Relaxed structures: TaSi2 on CdTe(110)

The contact is strained to fit the semiconductor's face, in one or more orientations, and the learned potential PET-MAD chose the terminations. DFT then relaxed each cell, with the semiconductor's middle held.

A periodic cell with two interfaces (Cd22Si40Ta22Te25), relaxed in r2SCAN:
109
Lattice="4.6391 6.5606 0 -4.6391 6.5606 0 1.8639 3.9479 42.3706" pbc="T T T"
Cd 0 0 0
Cd 0 6.561 0
Te -2.32 8.201 0
Te 2.32 8.201 0
Te 0 4.92 2.32
Cd -2.319 9.841 2.32
Cd 2.32 9.841 2.32
Te 0 11.481 2.32
Cd 0 6.561 4.639
Te -2.32 8.201 4.639
Te 2.32 8.201 4.639
Cd 0 13.121 4.639
Cd -2.395 9.901 6.9
Te -0.002 11.387 6.891
Te -0.057 4.945 6.957
Cd 2.336 9.716 7.046
Cd 0.131 6.758 9.128
Te -2.382 8.123 9.124
Cd -0.162 13.144 9.052
Te 2.371 8.369 9.497
Te 0.277 5.16 11.594
Cd 1.345 2.264 11.659
Te 0.336 11.641 11.671
Si 3.287 8.97 12.951
Si -0.917 9.146 12.96
Ta 2.611 4.838 13.621
Ta 2.625 11.398 13.619
Ta 0.176 6.989 13.674
Ta 0.094 13.56 13.684
Si 1.351 2.65 14.407
Si 1.334 9.233 14.387
Si 2.448 7.049 14.943
Si -2.187 7.057 14.891
Si 0.312 4.819 15.013
Si 0.315 11.398 15.022
Ta -0.958 9.225 15.674
Ta 3.693 9.234 15.683
Si 2.51 4.87 16.299
Si 0.247 7.025 16.325
Si 2.516 11.436 16.302
Si 0.249 13.589 16.33
Si 1.379 2.661 17.012
Si 1.375 9.219 17
Ta 0.227 4.865 17.759
Ta -2.109 7.019 17.765
Ta 2.531 7.022 17.759
Ta 0.233 11.425 17.759
Si -0.94 9.224 18.502
Si 3.697 9.227 18.511
Si 2.593 4.851 19.177
Si 0.17 7.037 19.184
Si 2.586 11.411 19.188
Si 0.171 13.593 19.184
Ta 1.379 2.664 19.826
Ta 1.376 9.222 19.836
Si 0.175 4.853 20.492
Si -2.059 7.034 20.487
Si 2.587 7.032 20.484
Si 0.171 11.409 20.495
Si -0.945 9.222 21.155
Si 3.697 9.222 21.154
Ta 2.528 4.857 21.906
Ta 0.213 7.028 21.921
Ta 2.542 11.421 21.926
Ta 0.228 13.586 21.91
Si 1.382 2.659 22.684
Si 1.379 9.221 22.662
Si 2.497 7.02 23.346
Si 0.256 11.418 23.347
Si 0.237 4.87 23.359
Si -2.119 7.016 23.365
Ta -0.928 9.21 23.982
Ta 3.698 9.228 23.965
Si 2.453 4.821 24.619
Si 0.311 13.618 24.637
Si 0.3 7.056 24.767
Si 2.439 11.398 24.756
Si -3.254 9.217 25.284
Si 1.394 9.212 25.283
Ta 0.167 4.833 26.046
Ta 2.629 6.961 26.009
Ta 0.094 11.459 26.021
Ta -2.038 7.046 26.088
Si 3.683 9.19 26.686
Si -0.924 9.23 26.774
Te 2.269 4.872 27.875
Te 0.401 13.618 27.86
Cd 1.497 10.077 28.267
Te 3.516 12.276 28.478
Te 1.825 8.762 30.75
Te -2.684 9.068 30.761
Cd -0.572 7.241 30.884
Cd 4.349 7.513 31.038
Cd 1.865 10.471 33.05
Cd 1.89 3.908 33.145
Te -0.432 12.142 33.077
Te 4.187 12.09 33.123
Cd -0.448 7.208 35.404
Cd 4.195 7.219 35.407
Te 1.866 8.859 35.398
Te 1.879 15.412 35.455
Cd 1.864 3.948 37.732
Cd 1.864 10.509 37.732
Te -0.456 12.149 37.732
Te 4.183 12.149 37.732
Cd -0.456 7.228 40.051
Cd 4.183 7.228 40.051
Te 1.864 8.868 40.051
Te 1.864 15.429 40.051

A periodic cell with two interfaces (Cd34Si59Ta33Te37), relaxed in r2SCAN:
163
Lattice="4.6391 6.5606 0 -9.2781 6.5606 0 2.6836 0.5194 42.3785" pbc="T T T"
Cd 0 0 0
Te -2.32 1.64 0
Cd -4.639 6.561 0
Cd 0 6.561 0
Te -6.959 8.201 0
Te -2.32 8.201 0
Cd -2.32 3.28 2.32
Cd 2.32 3.28 2.32
Te -4.639 4.92 2.32
Te 0 4.92 2.32
Cd -2.319 9.841 2.32
Te -4.639 11.481 2.32
Cd -4.639 6.561 4.639
Cd 0 6.561 4.639
Cd 4.639 6.561 4.639
Te -6.959 8.201 4.639
Te -2.319 8.201 4.639
Te 2.32 8.201 4.639
Cd 2.28 3.274 6.947
Te -4.568 4.946 6.947
Cd -2.263 9.879 6.931
Cd -2.294 3.241 6.967
Te -0.014 4.932 6.979
Te -4.655 11.437 6.954
Cd -4.477 6.762 9.103
Te -7.014 8.029 9.154
Cd 4.521 6.448 9.303
Cd -0.011 6.523 9.325
Te 2.289 8.186 9.328
Te -2.168 8.381 9.352
Cd 2.326 2.984 11.481
Cd -2.415 3.415 11.511
Te -4.434 5.385 11.54
Cd -2.107 10.296 11.484
Te 0.069 4.753 11.565
Te -4.728 11.348 11.631
Te -7.124 7.884 14.108
Cd -4.242 6.663 14.201
Cd 3.397 4.791 14.256
Cd 0.334 5.538 14.276
Te 1.77 8.784 14.256
Te -1.404 9.942 14.357
Si -0.482 1.731 15.481
Si -2.021 6.073 15.477
Si -3.678 10.521 15.552
Ta -3.817 4.266 16.142
Ta 1.234 3.476 16.19
Ta -6.539 5.715 16.159
Ta 2.409 6.578 16.235
Ta -0.32 7.941 16.153
Ta -5.349 8.68 16.175
Si -1.26 3.961 16.811
Si 4.889 6.099 16.875
Si -2.844 8.261 16.869
Si 3.229 4.36 17.508
Si 0.402 5.664 17.505
Si -4.529 6.543 17.506
Si -7.333 7.837 17.555
Si 1.66 8.774 17.572
Si -1.146 10.03 17.572
Ta -0.52 1.736 18.191
Ta -2.062 6.101 18.198
Ta -3.592 10.481 18.227
Si 1.167 3.597 18.83
Si -3.743 4.262 18.838
Si -6.564 5.779 18.838
Si -0.38 7.95 18.841
Si -5.271 8.617 18.836
Si 2.449 6.431 18.853
Si -1.287 3.93 19.509
Si 4.905 6.113 19.525
Si -2.827 8.283 19.519
Ta 1.952 1.37 20.286
Ta 3.217 4.284 20.285
Ta 0.406 5.74 20.289
Ta -4.525 6.475 20.286
Ta 1.667 8.667 20.288
Ta -1.142 10.112 20.287
Si -0.511 1.735 21.034
Si -2.057 6.109 21.031
Si -3.604 10.483 21.04
Si 1.186 3.511 21.71
Si -3.754 4.333 21.718
Si 2.431 6.521 21.713
Si -0.36 7.883 21.719
Si -5.3 8.708 21.714
Si -1.907 12.26 21.716
Ta -1.285 3.923 22.343
Ta -2.829 8.294 22.348
Ta 4.9 6.108 22.359
Si 1.924 1.417 23.012
Si 3.238 4.239 23.011
Si 0.378 5.787 23.019
Si -4.488 6.431 23.021
Si 1.691 8.615 23.027
Si -1.167 10.162 23.029
Si -0.514 1.738 23.691
Si -2.055 6.107 23.69
Si -3.6 10.48 23.691
Ta 1.178 3.558 24.437
Ta 2.444 6.464 24.441
Ta -5.291 8.66 24.436
Ta -1.916 12.313 24.442
Ta -3.736 4.281 24.455
Ta -0.377 7.937 24.457
Si -1.286 3.91 25.224
Si 4.903 6.107 25.214
Si -2.829 8.304 25.223
Si 1.963 1.352 25.879
Si 3.199 4.298 25.888
Si 0.412 5.712 25.872
Si -4.532 6.514 25.887
Si 1.639 8.692 25.912
Si -1.111 10.086 25.911
Ta -2.056 6.108 26.487
Ta 4.124 8.287 26.491
Ta -3.594 10.484 26.487
Si 1.089 3.652 27.246
Si 2.5 6.377 27.176
Si -1.972 12.38 27.184
Si -3.684 4.247 27.27
Si -0.429 7.977 27.299
Si -5.187 8.593 27.296
Si -1.308 3.942 27.84
Si -2.8 8.271 27.836
Si 4.906 6.088 27.853
Ta 1.946 1.437 28.527
Ta 3.206 4.209 28.569
Ta 0.375 5.81 28.569
Ta -4.504 6.416 28.581
Ta 1.696 8.557 28.584
Ta -1.157 10.228 28.605
Si 4.158 8.501 29.186
Si -3.673 10.192 29.23
Te -1.984 6.249 30.195
Te 2.397 6.236 30.468
Te -1.907 12.63 30.481
Te 0.71 10.062 30.706
Cd 1.635 3.099 30.846
Cd -2.213 7.055 32.944
Te -4.319 8.922 32.866
Te 0.414 2.18 33.218
Cd 2.709 7.135 33.261
Cd -6.443 7.184 33.325
Te 0.256 8.476 33.295
Cd -4.235 10.207 35.318
Te -1.998 5.473 35.36
Cd 0.387 10.348 35.401
Cd 0.35 3.896 35.469
Te 2.758 5.386 35.463
Te -1.955 11.942 35.46
Te 0.364 2.16 37.739
Cd -6.594 7.08 37.739
Cd -1.955 7.08 37.739
Cd 2.684 7.08 37.739
Te -4.275 8.72 37.739
Te 0.364 8.72 37.739
Cd 0.364 3.8 40.059
Te -1.955 5.44 40.059
Te 2.684 5.44 40.059
Cd -4.275 10.36 40.059
Cd 0.364 10.36 40.059
Te -1.955 12.001 40.059
